Relaxed surfaces of BaSr7Mn2Ti6O24 (Amm2)

Miller indices refer to the conventional cell with roughly a = 7.9 Å, b = 11.1 Å, c = 11.1 Å. A slab's termination, or an adsorbate's site, needn't be the most stable one. Unless it was free, the lattice is the bulk crystal's, which may come from another functional.

A (011) slab (2 Ba, 4 Mn, 48 O, 14 Sr and 12 Ti atoms), relaxed in r2SCAN+U with the first 40 atoms held:
80
Lattice="7.7968 0 0 0 15.5727 0 0 0 21.6277" pbc="T T F"
O 0 1.997 8.611
Ti 1.959 1.989 8.598
O 3.898 1.969 8.611
Ti 5.838 1.989 8.598
O 1.965 3.946 8.603
O 5.832 3.946 8.603
O 0 5.817 8.636
Mn 1.961 5.855 8.597
O 3.898 5.855 8.597
Mn 5.835 5.855 8.597
O 1.972 7.765 8.622
O 5.825 7.765 8.622
O 0 9.783 8.611
Ti 1.959 9.775 8.598
O 3.898 9.755 8.611
Ti 5.838 9.775 8.598
O 1.965 11.733 8.603
O 5.832 11.733 8.603
O 0 13.603 8.636
Mn 1.961 13.642 8.597
O 3.898 13.641 8.597
Mn 5.835 13.642 8.597
O 1.972 15.552 8.622
O 5.825 15.552 8.622
Sr 3.898 0.001 10.51
O 1.95 1.974 10.533
O 5.846 1.974 10.533
Sr 0 3.937 10.516
Sr 3.898 3.939 10.514
O 1.965 5.849 10.506
O 5.832 5.849 10.506
Sr 0 7.785 10.508
Sr 3.898 7.788 10.51
O 1.95 9.76 10.533
O 5.846 9.76 10.533
Sr 0 11.723 10.516
Sr 3.898 11.725 10.514
O 1.965 13.636 10.506
O 5.832 13.636 10.506
Sr 0 15.571 10.508
Ba 0 0.01 6.675
O 1.985 1.996 6.677
O 5.814 1.994 6.677
O 1.976 5.828 6.717
O 5.823 5.829 6.717
Ba 0 7.796 6.675
O 1.985 9.782 6.677
O 5.814 9.78 6.677
O 1.976 13.615 6.716
O 5.823 13.615 6.716
Sr 3.899 0 6.91
Sr 0.001 3.946 6.908
Sr 3.898 3.936 6.87
Sr 3.899 7.786 6.91
Sr 0 11.732 6.908
Sr 3.898 11.722 6.87
O 5.843 0.028 12.441
Ti 5.916 1.912 12.385
Ti 2.017 2.032 12.387
O 3.877 1.964 12.433
O 7.775 1.959 12.432
Ti 5.794 5.804 12.354
O 0.01 5.858 12.384
Ti 1.9 5.922 12.354
O 3.908 5.854 12.41
O 1.943 7.784 12.445
O 5.84 7.816 12.442
Ti 5.916 9.698 12.385
O 7.775 9.744 12.431
Ti 2.018 9.817 12.387
O 3.876 9.75 12.432
O 0.014 13.645 12.385
O 3.911 13.64 12.411
Ti 5.785 13.591 12.355
Ti 1.891 13.709 12.355
O 1.945 15.568 12.445
O 1.941 3.895 12.457
O 5.844 3.928 12.455
O 1.943 11.681 12.459
O 5.847 11.714 12.455
